Relaxed structures from a DFT study of an adlayer of Me-amd on Al-terminated θ-CuAl2(001)

They can include metastable forms and reference structures, such as a clean host or a free molecule. Learned potentials proposed many of the starting structures, and made any amorphous part.

A slab (Al64C24Cu24H54N12), relaxed in rev-vdW-DF2 with the first 48 atoms held:
178
Lattice="12.0884 0 0 0 12.0884 0 0 0 25" pbc="T T F"
Al 3.979 0.957 6
Al 10.023 0.957 6
Al 0.957 2.065 6
Al 7.001 2.065 6
Al 5.088 3.979 6
Al 11.132 3.979 6
Al 2.065 5.088 6
Al 8.11 5.088 6
Al 3.979 7.001 6
Al 10.023 7.001 6
Al 0.957 8.11 6
Al 7.001 8.11 6
Al 5.088 10.023 6
Al 11.132 10.023 6
Al 2.065 11.132 6
Al 8.11 11.132 6
Cu 0 0 7.218
Cu 6.044 0 7.218
Cu 3.022 3.022 7.218
Cu 9.066 3.022 7.218
Cu 0 6.044 7.218
Cu 6.044 6.044 7.218
Cu 3.022 9.066 7.218
Cu 9.066 9.066 7.218
Al 2.065 0.957 8.435
Al 8.11 0.957 8.435
Al 5.088 2.065 8.435
Al 11.132 2.065 8.435
Al 0.957 3.979 8.435
Al 7.001 3.979 8.435
Al 3.979 5.088 8.435
Al 10.023 5.088 8.435
Al 2.065 7.001 8.435
Al 8.11 7.001 8.435
Al 5.088 8.11 8.435
Al 11.132 8.11 8.435
Al 0.957 10.023 8.435
Al 7.001 10.023 8.435
Al 3.979 11.132 8.435
Al 10.023 11.132 8.435
Cu 0 0 9.653
Cu 6.044 0 9.653
Cu 3.022 3.022 9.653
Cu 9.066 3.022 9.653
Cu 0 6.044 9.653
Cu 6.044 6.044 9.653
Cu 3.022 9.066 9.653
Cu 9.066 9.066 9.653
Al 5.166 9.989 10.738
Al 11.211 9.988 10.738
Al 2.128 11.148 10.735
Al 8.173 11.149 10.735
Al 4.026 0.997 10.775
Al 10.071 0.998 10.776
Al 0.884 2.141 10.813
Al 6.928 2.141 10.812
Al 3.958 6.955 10.796
Al 10.002 6.955 10.796
Al 1.038 8.066 10.829
Al 7.082 8.066 10.829
Al 5.01 4.034 10.905
Al 11.054 4.034 10.905
Al 2.062 5.066 10.921
Al 8.105 5.066 10.922
Cu 3.087 9.083 12.086
Cu 9.132 9.084 12.086
Cu 0.04 12.08 12.123
Cu 6.084 12.081 12.123
Cu 0.041 6.027 12.186
Cu 6.084 6.027 12.187
Cu 2.994 3.102 12.32
Cu 9.038 3.103 12.32
Al 2.26 0.762 12.822
Al 8.305 0.763 12.823
Al 5.289 8.243 12.872
Al 11.332 8.242 12.871
Al 0.613 3.769 13.18
Al 6.656 3.769 13.182
Al 1.159 10.142 13.231
Al 7.204 10.143 13.231
Al 4.217 10.903 13.273
Al 10.262 10.903 13.273
Al 4.009 5.294 13.485
Al 10.054 5.294 13.483
Al 2.001 7.289 13.453
Al 8.047 7.29 13.453
Al 4.736 1.537 13.581
Al 10.783 1.539 13.58
H 2.193 2.563 15.026
H 8.238 2.562 15.027
H 0.82 0.205 15.114
H 6.861 0.205 15.116
H 3.864 8.717 15.083
H 9.914 8.716 15.082
N 0.524 3.791 15.161
N 6.569 3.791 15.163
N 1.468 10.32 15.156
N 7.512 10.321 15.156
N 4.47 10.704 15.202
N 10.515 10.704 15.202
N 1.561 8.01 15.314
N 7.604 8.011 15.314
N 4.677 5.12 15.41
N 10.721 5.121 15.407
N 4.547 0.917 15.508
N 10.593 0.918 15.507
H 1.227 5.992 15.606
H 7.27 5.993 15.605
H 2.43 0.008 15.798
H 8.475 0.011 15.792
C 1.556 3.002 15.808
C 7.601 3.001 15.809
H 3.321 6.634 15.763
H 9.366 6.635 15.76
H 5.455 8.935 15.811
H 11.499 8.939 15.821
C 4.446 9.36 15.754
C 10.49 9.362 15.756
C 1.433 11.643 15.752
C 7.478 11.645 15.752
C 5.7 4.443 15.942
C 11.745 4.444 15.94
C 1.526 9.224 15.902
C 7.569 9.225 15.903
H 4.145 2.893 15.981
H 10.191 2.894 15.977
C 4.549 11.754 16.011
C 10.594 11.755 16.009
C 1.095 6.93 16.156
C 7.138 6.93 16.155
C 3.88 5.895 16.343
C 9.924 5.896 16.34
H 1.147 2.173 16.414
H 7.191 2.172 16.415
H 0.029 7.055 16.384
H 6.071 7.055 16.384
C 4.337 1.954 16.5
C 10.383 1.955 16.498
H 2.198 3.619 16.454
H 8.243 3.618 16.455
H 3.98 9.303 16.747
H 10.018 9.306 16.745
H 0.99 11.658 16.758
H 7.04 11.66 16.759
H 3.16 5.272 16.906
H 9.204 5.274 16.903
H 3.466 1.747 17.15
H 9.512 1.75 17.148
H 4.478 6.446 17.089
H 10.522 6.448 17.086
H 1.637 6.837 17.112
H 7.68 6.837 17.111
H 5.209 2.084 17.16
H 11.255 2.086 17.157
C 1.528 9.291 17.42
C 7.568 9.291 17.42
C 5.855 4.429 17.455
C 11.898 4.43 17.453
C 4.602 11.574 17.516
C 10.646 11.575 17.515
H 0.522 3.676 17.797
H 6.566 3.674 17.798
H 0.161 5.404 17.822
H 6.207 5.402 17.824
H 2.248 8.574 17.837
H 8.29 8.575 17.838
H 0.542 9.026 17.838
H 6.582 9.022 17.835
H 1.794 10.286 17.789
H 7.83 10.286 17.791
H 4.985 10.59 17.798
H 11.033 10.593 17.796
H 4.889 4.239 17.944
H 10.932 4.239 17.941
H 5.242 0.244 17.985
H 11.283 0.247 17.985
H 3.599 11.686 17.962
H 9.643 11.683 17.96

A slab (Al64C24Cu24H54N12), relaxed in rev-vdW-DF2 with the first 48 atoms held:
178
Lattice="12.0884 0 0 0 12.0884 0 0 0 25" pbc="T T F"
Al 3.979 0.957 6
Al 10.023 0.957 6
Al 0.957 2.065 6
Al 7.001 2.065 6
Al 5.088 3.979 6
Al 11.132 3.979 6
Al 2.065 5.088 6
Al 8.11 5.088 6
Al 3.979 7.001 6
Al 10.023 7.001 6
Al 0.957 8.11 6
Al 7.001 8.11 6
Al 5.088 10.023 6
Al 11.132 10.023 6
Al 2.065 11.132 6
Al 8.11 11.132 6
Cu 0 0 7.218
Cu 6.044 0 7.218
Cu 3.022 3.022 7.218
Cu 9.066 3.022 7.218
Cu 0 6.044 7.218
Cu 6.044 6.044 7.218
Cu 3.022 9.066 7.218
Cu 9.066 9.066 7.218
Al 2.065 0.957 8.435
Al 8.11 0.957 8.435
Al 5.088 2.065 8.435
Al 11.132 2.065 8.435
Al 0.957 3.979 8.435
Al 7.001 3.979 8.435
Al 3.979 5.088 8.435
Al 10.023 5.088 8.435
Al 2.065 7.001 8.435
Al 8.11 7.001 8.435
Al 5.088 8.11 8.435
Al 11.132 8.11 8.435
Al 0.957 10.023 8.435
Al 7.001 10.023 8.435
Al 3.979 11.132 8.435
Al 10.023 11.132 8.435
Cu 0 0 9.653
Cu 6.044 0 9.653
Cu 3.022 3.022 9.653
Cu 9.066 3.022 9.653
Cu 0 6.044 9.653
Cu 6.044 6.044 9.653
Cu 3.022 9.066 9.653
Cu 9.066 9.066 9.653
Al 5.166 9.988 10.738
Al 11.21 9.988 10.738
Al 2.128 11.148 10.735
Al 8.172 11.148 10.735
Al 4.026 0.997 10.775
Al 10.07 0.997 10.775
Al 0.884 2.141 10.813
Al 6.928 2.141 10.813
Al 3.958 6.955 10.797
Al 10.003 6.955 10.797
Al 1.038 8.066 10.829
Al 7.082 8.066 10.829
Al 5.011 4.034 10.904
Al 11.055 4.034 10.905
Al 2.062 5.066 10.922
Al 8.106 5.066 10.923
Cu 3.088 9.083 12.087
Cu 9.133 9.083 12.086
Cu 0.04 12.08 12.123
Cu 6.084 12.079 12.123
Cu 0.041 6.028 12.186
Cu 6.085 6.027 12.187
Cu 2.995 3.101 12.319
Cu 9.039 3.101 12.319
Al 2.26 0.761 12.823
Al 8.304 0.761 12.823
Al 5.289 8.243 12.872
Al 11.333 8.243 12.872
Al 0.615 3.77 13.179
Al 6.657 3.768 13.18
Al 1.161 10.142 13.232
Al 7.205 10.142 13.232
Al 4.217 10.902 13.274
Al 10.262 10.902 13.274
Al 4.01 5.292 13.484
Al 10.054 5.292 13.484
Al 2.002 7.289 13.454
Al 8.047 7.289 13.453
Al 4.736 1.537 13.581
Al 10.779 1.536 13.581
H 2.192 2.558 15.024
H 8.238 2.56 15.024
H 0.821 0.205 15.114
H 6.859 0.203 15.116
H 3.866 8.717 15.084
H 9.911 8.716 15.083
N 0.523 3.788 15.16
N 6.569 3.789 15.161
N 1.468 10.32 15.157
N 7.513 10.32 15.157
N 4.471 10.703 15.203
N 10.516 10.703 15.204
N 1.56 8.01 15.316
N 7.605 8.01 15.316
N 4.678 5.119 15.408
N 10.722 5.12 15.407
N 4.547 0.917 15.508
N 10.592 0.917 15.509
H 1.227 5.992 15.609
H 7.272 5.992 15.608
H 2.43 0.008 15.802
H 8.474 0.012 15.789
C 1.555 2.998 15.806
C 7.601 2.999 15.807
H 3.325 6.635 15.763
H 9.37 6.636 15.763
H 5.456 8.935 15.813
H 11.5 8.935 15.815
C 4.447 9.36 15.756
C 10.491 9.36 15.756
C 1.433 11.643 15.753
C 7.478 11.644 15.751
C 5.701 4.442 15.941
C 11.745 4.442 15.939
C 1.526 9.224 15.904
C 7.57 9.224 15.904
H 4.145 2.892 15.981
H 10.191 2.893 15.981
C 4.55 11.754 16.011
C 10.593 11.753 16.012
C 1.096 6.93 16.159
C 7.141 6.929 16.158
C 3.881 5.894 16.342
C 9.926 5.895 16.342
H 1.145 2.169 16.411
H 7.191 2.17 16.412
H 0.03 7.055 16.39
H 6.074 7.055 16.389
C 4.336 1.954 16.5
C 10.381 1.954 16.5
H 2.198 3.615 16.451
H 8.243 3.616 16.453
H 3.981 9.303 16.748
H 10.023 9.303 16.747
H 0.986 11.658 16.757
H 7.041 11.66 16.759
H 3.16 5.272 16.903
H 9.204 5.273 16.902
H 3.465 1.748 17.15
H 9.509 1.749 17.148
H 4.48 6.443 17.09
H 10.525 6.443 17.09
H 1.64 6.838 17.114
H 7.684 6.837 17.113
H 5.208 2.084 17.16
H 11.252 2.083 17.162
C 1.526 9.292 17.421
C 7.569 9.291 17.421
C 5.856 4.427 17.453
C 11.9 4.426 17.452
C 4.605 11.574 17.517
C 10.642 11.574 17.517
H 0.52 3.667 17.794
H 6.565 3.668 17.795
H 0.17 5.398 17.821
H 6.213 5.399 17.822
H 2.246 8.575 17.84
H 8.291 8.575 17.839
H 0.54 9.028 17.837
H 6.584 9.022 17.836
H 1.792 10.287 17.79
H 7.831 10.286 17.791
H 4.989 10.591 17.798
H 11.024 10.59 17.8
H 4.89 4.24 17.943
H 10.935 4.241 17.942
H 5.245 0.245 17.984
H 11.282 0.244 17.987
H 3.602 11.686 17.964
H 9.638 11.687 17.962

A slab (Al64C24Cu24H54N12), relaxed in rev-vdW-DF2 with the first 48 atoms held:
178
Lattice="12.0884 0 0 0 12.0884 0 0 0 25" pbc="T T F"
Al 3.979 0.957 6
Al 10.023 0.957 6
Al 0.957 2.065 6
Al 7.001 2.065 6
Al 5.088 3.979 6
Al 11.132 3.979 6
Al 2.065 5.088 6
Al 8.11 5.088 6
Al 3.979 7.001 6
Al 10.023 7.001 6
Al 0.957 8.11 6
Al 7.001 8.11 6
Al 5.088 10.023 6
Al 11.132 10.023 6
Al 2.065 11.132 6
Al 8.11 11.132 6
Cu 0 0 7.218
Cu 6.044 0 7.218
Cu 3.022 3.022 7.218
Cu 9.066 3.022 7.218
Cu 0 6.044 7.218
Cu 6.044 6.044 7.218
Cu 3.022 9.066 7.218
Cu 9.066 9.066 7.218
Al 2.065 0.957 8.435
Al 8.11 0.957 8.435
Al 5.088 2.065 8.435
Al 11.132 2.065 8.435
Al 0.957 3.979 8.435
Al 7.001 3.979 8.435
Al 3.979 5.088 8.435
Al 10.023 5.088 8.435
Al 2.065 7.001 8.435
Al 8.11 7.001 8.435
Al 5.088 8.11 8.435
Al 11.132 8.11 8.435
Al 0.957 10.023 8.435
Al 7.001 10.023 8.435
Al 3.979 11.132 8.435
Al 10.023 11.132 8.435
Cu 0 0 9.653
Cu 6.044 0 9.653
Cu 3.022 3.022 9.653
Cu 9.066 3.022 9.653
Cu 0 6.044 9.653
Cu 6.044 6.044 9.653
Cu 3.022 9.066 9.653
Cu 9.066 9.066 9.653
Al 6.981 2.073 10.726
Al 0.937 8.117 10.726
Al 9.97 0.943 10.798
Al 1.009 2.054 10.836
Al 5.055 3.985 10.774
Al 11.158 3.982 10.801
Al 2.061 5.053 10.847
Al 8.156 5.174 10.816
Al 3.926 6.987 10.799
Al 7.053 8.099 10.836
Al 5.114 10.026 10.801
Al 11.1 10.029 10.774
Al 8.105 11.097 10.847
Al 2.112 11.218 10.816
Al 4.008 0.972 10.857
Al 10.052 7.016 10.857
Cu 9.071 3.126 12.129
Cu 6.016 6.039 12.119
Cu 3.027 9.17 12.128
Cu 12.059 12.083 12.12
Cu 3.12 3.04 12.225
Cu 0.078 5.952 12.179
Cu 9.165 9.085 12.225
Cu 6.123 11.996 12.179
Al 11.261 2.219 12.905
Al 6.718 3.814 12.867
Al 5.218 8.264 12.905
Al 0.674 9.858 12.868
Al 3.727 5.434 13.116
Al 9.769 11.481 13.116
Al 2.009 0.969 13.325
Al 7.778 1.354 13.308
Al 10.095 5.117 13.277
Al 8.053 7.015 13.325
Al 1.736 7.396 13.307
Al 4.052 11.161 13.277
Al 4.927 1.755 13.403
Al 10.973 7.799 13.403
Al 1.164 3.85 13.495
Al 7.209 9.896 13.495
H 5.67 5.082 14.998
H 11.709 11.124 15
N 3.806 5.994 15.063
N 9.848 12.042 15.063
N 8.12 1.495 15.23
H 9.783 3.212 15.21
H 7.944 5.076 15.23
N 10.622 5.101 15.211
N 2.077 7.535 15.229
H 3.74 9.255 15.212
H 1.902 11.117 15.229
N 4.577 11.145 15.212
N 1.619 1.09 15.291
N 4.696 1.373 15.322
N 7.664 7.138 15.291
N 10.741 7.417 15.322
H 6.754 3.03 15.444
H 0.714 9.072 15.444
H 4.032 3.329 15.454
N 1.378 3.412 15.457
H 10.074 9.373 15.454
N 7.423 9.46 15.457
C 5.031 5.606 15.722
C 11.071 11.651 15.723
C 9.11 0.803 15.785
H 1.17 5.447 15.836
C 3.067 6.842 15.784
H 7.212 11.495 15.835
C 4.705 0.174 15.932
C 10.385 3.838 15.884
C 10.751 6.219 15.932
C 4.341 9.882 15.886
H 11.599 0.463 16.047
C 1.437 2.193 16.02
C 7.836 5.866 15.988
H 5.556 6.508 16.046
C 7.483 8.241 16.021
C 1.791 11.906 15.987
C 7.41 2.428 16.082
C 4.362 2.532 16.133
H 11.309 3.281 16.082
C 1.368 8.467 16.082
C 10.408 8.577 16.133
H 5.265 9.325 16.085
C 1.37 4.525 16.388
C 7.413 10.573 16.387
H 8.083 3.108 16.622
H 4.882 4.941 16.589
H 8.737 5.858 16.603
H 2.041 9.145 16.625
H 10.92 10.988 16.591
H 0.964 11.624 16.649
H 2.69 11.899 16.604
H 5.19 2.913 16.749
H 7.011 5.586 16.653
H 11.237 8.96 16.745
H 6.794 1.909 16.829
H 3.534 2.327 16.818
H 9.825 3.96 16.826
H 0.75 7.948 16.826
H 9.582 8.372 16.821
H 3.779 10.004 16.826
H 2.345 4.62 16.9
H 8.387 10.67 16.9
H 0.603 4.428 17.17
H 6.646 10.476 17.169
C 9.381 0.972 17.269
C 3.334 7.01 17.269
C 4.817 0.155 17.45
C 10.863 6.199 17.449
H 10.043 1.831 17.459
C 1.255 2.085 17.528
H 3.978 7.881 17.465
C 7.303 8.133 17.529
H 9.863 0.09 17.702
H 3.831 6.136 17.7
H 5.743 0.661 17.763
H 8.448 1.153 17.816
H 0.22 2.352 17.802
H 11.79 6.704 17.763
H 2.396 7.171 17.815
H 6.265 8.388 17.803
H 3.993 0.702 17.932
H 1.445 1.076 17.902
H 10.881 5.189 17.865
H 10.04 6.746 17.933
H 7.505 7.127 17.904
H 4.835 11.233 17.866
H 1.908 2.779 18.075
H 7.949 8.835 18.074

A slab (Al64C28Cu24H63N14), relaxed in rev-vdW-DF2 with the first 48 atoms held:
193
Lattice="12.0884 0 0 0 12.0884 0 0 0 25" pbc="T T F"
Al 3.979 0.957 6
Al 10.023 0.957 6
Al 0.957 2.065 6
Al 7.001 2.065 6
Al 5.088 3.979 6
Al 11.132 3.979 6
Al 2.065 5.088 6
Al 8.11 5.088 6
Al 3.979 7.001 6
Al 10.023 7.001 6
Al 0.957 8.11 6
Al 7.001 8.11 6
Al 5.088 10.023 6
Al 11.132 10.023 6
Al 2.065 11.132 6
Al 8.11 11.132 6
Cu 0 0 7.218
Cu 6.044 0 7.218
Cu 3.022 3.022 7.218
Cu 9.066 3.022 7.218
Cu 0 6.044 7.218
Cu 6.044 6.044 7.218
Cu 3.022 9.066 7.218
Cu 9.066 9.066 7.218
Al 2.065 0.957 8.435
Al 8.11 0.957 8.435
Al 5.088 2.065 8.435
Al 11.132 2.065 8.435
Al 0.957 3.979 8.435
Al 7.001 3.979 8.435
Al 3.979 5.088 8.435
Al 10.023 5.088 8.435
Al 2.065 7.001 8.435
Al 8.11 7.001 8.435
Al 5.088 8.11 8.435
Al 11.132 8.11 8.435
Al 0.957 10.023 8.435
Al 7.001 10.023 8.435
Al 3.979 11.132 8.435
Al 10.023 11.132 8.435
Cu 0 0 9.653
Cu 6.044 0 9.653
Cu 3.022 3.022 9.653
Cu 9.066 3.022 9.653
Cu 0 6.044 9.653
Cu 6.044 6.044 9.653
Cu 3.022 9.066 9.653
Cu 9.066 9.066 9.653
Al 1.003 2.007 10.726
Al 2.085 5.072 10.736
Al 10.008 6.948 10.724
Al 3.987 6.989 10.731
Al 6.986 8.175 10.73
Al 10.044 0.95 10.802
Al 7.017 2.055 10.763
Al 5.091 4.009 10.766
Al 0.911 8.107 10.786
Al 5.056 10.073 10.774
Al 11.12 10.052 10.799
Al 8.154 11.181 10.783
Al 3.924 0.919 10.9
Al 11.173 3.861 10.856
Al 8.094 5.026 10.878
Al 2.033 11.133 10.949
Cu 6 -0.001 12.103
Cu 9.155 9.073 12.145
Cu 8.989 2.89 12.216
Cu 3.056 3.029 12.178
Cu 0.069 5.874 12.166
Cu 5.99 6.051 12.156
Cu 3.053 9.141 12.159
Cu 12.07 12.044 12.268
Al 5.375 2.338 12.873
Al 2.382 6.858 12.856
Al 8.212 6.942 12.866
Al 5.331 8.271 12.876
Al 0.678 9.597 13.018
Al 9.984 4.942 13.091
Al 7.244 10.197 13.222
Al 7.972 0.823 13.29
Al 1.091 1.929 13.387
Al 10.829 7.557 13.402
Al 10.095 10.97 13.398
Al 7.16 4.282 13.451
Al 1.692 4.494 13.613
Al 4.604 10.671 13.64
Al 10.542 1.518 13.713
Al 4.402 4.838 13.787
H 3.609 1.096 14.389
H 2.352 10.548 14.746
H 4.132 7.314 14.82
H 5.32 1.229 14.861
N 0.98 9.029 14.898
N 9.904 4.477 15.002
H 11.641 3.358 15.065
H 11.822 5.122 15.082
N 7.316 10.419 15.147
N 7.524 0.624 15.186
C 4.332 0.858 15.188
N 7.707 5.01 15.186
H 6.359 6.574 15.173
H 7.767 8.41 15.168
H 0.775 11.985 15.185
N 1.434 1.857 15.315
N 11.378 7.51 15.309
N 10.312 10.918 15.349
H 8.227 2.545 15.417
H 9.603 8.982 15.387
C 2.11 9.738 15.437
N 4.402 11.513 15.419
C 11.229 4.288 15.479
H 3.005 9.112 15.544
N 1.775 4.128 15.555
N 10.52 1.113 15.743
N 4.363 5.417 15.688
C 0.339 8.222 15.73
H 6.102 8.796 15.681
C 7.148 9.113 15.746
C 8.871 4.708 15.786
C 4.171 6.849 15.819
C 7.358 11.56 15.837
C 1.344 0.531 15.88
C 7.514 1.879 15.912
H 6.531 2.383 15.884
C 7.024 6.085 15.884
H 1.647 6.16 15.854
H 9.545 6.786 15.88
H 2.333 0.09 15.992
H 4.067 1.479 16.048
C 1.669 2.908 16.098
C 9.958 9.737 16.085
H 7.743 6.835 16.233
C 10.547 11.94 16.163
C 10.504 7.004 16.349
H 3.23 7.13 16.313
H 4.974 7.354 16.371
H 1.89 10.191 16.416
H 9.896 2.906 16.518
C 1.657 5.251 16.461
H 11.325 4.276 16.566
H 10.814 9.351 16.633
C 4.358 11.032 16.704
H 6.463 5.745 16.755
H 10.896 6.101 16.822
H 7.453 9.041 16.801
H 9.173 9.936 16.825
H 0.844 0.507 16.854
C 10.412 2.031 16.862
N 4.96 3.503 16.878
C 4.612 4.763 16.86
N 4.654 9.787 16.944
H 7.82 1.782 16.962
H 0.726 5.231 17.049
H 2.469 5.316 17.187
H 10.313 7.719 17.164
H 1.88 8.079 17.246
C 0.788 8.15 17.181
H 11.383 2.319 17.294
C 8.895 4.727 17.31
C 7.257 11.581 17.342
H 3.666 0.844 17.624
C 1.754 2.798 17.603
C 10.877 11.625 17.623
H 6.444 0.158 17.655
H 9.79 1.624 17.674
H 8.125 4.031 17.677
H 8.637 5.722 17.698
H 0.353 7.297 17.708
H 0.51 9.063 17.733
H 11.561 10.769 17.657
H 9.856 4.447 17.753
H 7.059 10.595 17.765
H 8.175 11.989 17.788
H 2.697 3.246 17.939
C 3.878 11.893 17.865
H 1.717 1.768 17.965
H 5.721 1.922 17.995
H 11.368 0.369 18.132
H 0.941 3.361 18.089
H 3.988 6.477 18.127
C 5.334 2.936 18.153
C 4.501 5.515 18.19
H 9.996 11.345 18.22
H 5.088 8.307 18.336
C 4.585 9.286 18.29
H 2.958 11.439 18.274
H 5.503 5.702 18.614
H 6.131 3.504 18.678
H 3.545 9.13 18.656
H 4.61 11.883 18.686
H 4.499 2.84 18.882
H 3.971 4.895 18.93
H 5.08 9.93 19.048

A slab (Al64C28Cu24H63N14), relaxed in rev-vdW-DF2 with the first 48 atoms held:
193
Lattice="12.0884 0 0 0 12.0884 0 0 0 25" pbc="T T F"
Al 3.979 0.957 6
Al 10.023 0.957 6
Al 0.957 2.065 6
Al 7.001 2.065 6
Al 5.088 3.979 6
Al 11.132 3.979 6
Al 2.065 5.088 6
Al 8.11 5.088 6
Al 3.979 7.001 6
Al 10.023 7.001 6
Al 0.957 8.11 6
Al 7.001 8.11 6
Al 5.088 10.023 6
Al 11.132 10.023 6
Al 2.065 11.132 6
Al 8.11 11.132 6
Cu 0 0 7.218
Cu 6.044 0 7.218
Cu 3.022 3.022 7.218
Cu 9.066 3.022 7.218
Cu 0 6.044 7.218
Cu 6.044 6.044 7.218
Cu 3.022 9.066 7.218
Cu 9.066 9.066 7.218
Al 2.065 0.957 8.435
Al 8.11 0.957 8.435
Al 5.088 2.065 8.435
Al 11.132 2.065 8.435
Al 0.957 3.979 8.435
Al 7.001 3.979 8.435
Al 3.979 5.088 8.435
Al 10.023 5.088 8.435
Al 2.065 7.001 8.435
Al 8.11 7.001 8.435
Al 5.088 8.11 8.435
Al 11.132 8.11 8.435
Al 0.957 10.023 8.435
Al 7.001 10.023 8.435
Al 3.979 11.132 8.435
Al 10.023 11.132 8.435
Cu 0 0 9.653
Cu 6.044 0 9.653
Cu 3.022 3.022 9.653
Cu 9.066 3.022 9.653
Cu 0 6.044 9.653
Cu 6.044 6.044 9.653
Cu 3.022 9.066 9.653
Cu 9.066 9.066 9.653
Al 5.113 3.95 10.598
Al 11.208 3.904 10.74
Al 2.031 5.072 10.725
Al 3.971 7.022 10.738
Al 0.941 8.132 10.737
Al 3.975 0.951 10.767
Al 7.089 2.002 10.764
Al 8.126 5.117 10.841
Al 10.008 6.977 10.824
Al 5.171 9.947 10.766
Al 11.123 10.07 10.825
Al 2.04 11.165 10.798
Al 10.034 0.939 10.858
Al 1.038 2.027 10.893
Al 8.104 11.14 10.856
Al 7.055 8.023 10.996
Cu 6.013 0.054 12.135
Cu 6.004 5.915 12.134
Cu 3.029 9.135 12.095
Cu 9.066 9.136 12.128
Cu 0.01 0.026 12.219
Cu 9.057 2.996 12.216
Cu 0.085 5.978 12.212
Cu 3.177 2.902 12.271
Al 3.638 5.355 12.761
Al 5.869 3.005 12.863
Al 11.312 8.217 12.88
Al 3.842 11.244 12.931
Al 8.205 0.687 13.198
Al 1.076 3.742 13.259
Al 4.902 7.968 13.269
Al 6.829 10.087 13.335
Al 1.071 10.188 13.285
Al 10.982 1.9 13.405
Al 10.571 4.567 13.39
Al 1.858 7.466 13.425
Al 10.287 10.85 13.442
Al 7.703 4.695 13.611
H 8.598 6.947 13.565
Al 1.668 1.111 13.825
Al 4.362 1.373 14.169
C 8.491 7.012 14.662
H 7.72 7.792 14.816
H 5.887 5.935 14.931
H 4.51 3.899 14.965
H 9.453 7.39 15.04
N 7.625 0.758 15.059
H 8.182 2.769 15.102
H 2.949 5.397 15.056
H 1.233 5.796 15.053
N 4.399 7.346 15.102
N 1.625 3.801 15.172
N 8.125 5.714 15.2
N 1.048 10.415 15.227
N 6.83 10.665 15.244
N 10.632 2.11 15.331
N 10.711 4.406 15.316
H 11.3 6.378 15.306
H 3.084 9.94 15.265
N 10.835 10.148 15.255
N 2.145 7.762 15.386
H 8.845 9.569 15.395
C 1.975 5.137 15.505
H 5.74 8.941 15.531
H 9.697 0.284 15.707
C 5.457 6.57 15.713
H 11.449 0.295 15.834
C 7.771 2.013 15.774
C 2.365 10.537 15.84
H 2.753 11.559 15.82
C 7.225 11.814 15.803
N 1.444 1.62 15.871
C 3.357 7.574 15.904
H 0.13 7.991 15.856
C 11.997 10.272 15.921
N 4.536 2.063 15.973
C 10.638 3.26 15.998
C 4.722 3.51 15.973
C 11.014 5.615 16.041
C 10.553 0.87 16.059
H 6.803 2.354 16.133
H 6.257 7.198 16.114
C 6.191 9.72 16.146
C 9.702 9.717 16.058
C 1.583 2.915 16.152
H 5.749 3.82 16.235
C 1.083 7.822 16.366
H 5.095 5.915 16.515
H 8.437 1.942 16.638
H 4.031 4.029 16.65
H 2.024 5.344 16.576
C 7.984 5.594 16.558
H 10.17 6.005 16.622
H 9.918 8.767 16.571
H 11.856 5.477 16.729
H 5.375 10.214 16.692
H 9.411 10.448 16.829
H 1.021 11.901 16.776
H 8.303 7.744 16.928
H 6.89 9.253 16.863
H 2.404 10.204 16.887
H 1.003 6.9 16.96
C 1.276 0.807 17.069
H 10.479 0.993 17.147
N 7.684 4.446 17.092
H 1.256 8.616 17.087
N 4.398 0.118 17.227
C 4.534 1.418 17.175
C 7.352 11.944 17.308
C 3.565 7.565 17.407
C 11.913 10.233 17.445
C 10.534 3.275 17.509
C 8.146 6.809 17.464
H 8.414 0.021 17.553
C 1.694 3.41 17.596
H 6.808 0.722 17.69
H 2.193 0.755 17.67
H 0.452 1.157 17.708
H 4.618 7.736 17.656
H 9.589 2.814 17.822
H 2.683 3.838 17.796
H 0.959 4.199 17.796
H 11.463 9.293 17.792
H 11.258 11.043 17.798
H 7.012 11.059 17.847
H 10.533 4.292 17.908
H 3.258 6.61 17.869
H 2.974 8.353 17.89
H 0.791 10.348 17.945
H 11.348 2.719 17.989
H 7.246 6.918 18.09
H 8.985 6.669 18.166
H 1.541 2.626 18.336
H 4.901 3.271 18.323
H 4.204 10.493 18.405
C 4.709 2.205 18.464
C 7.525 4.364 18.522
C 4.3 11.584 18.526
H 7.407 3.308 18.813
H 6.623 4.898 18.894
H 5.551 1.788 19.039
H 3.821 2.087 19.105
H 8.382 4.765 19.103
H 3.415 11.917 19.113
H 5.179 11.754 19.182
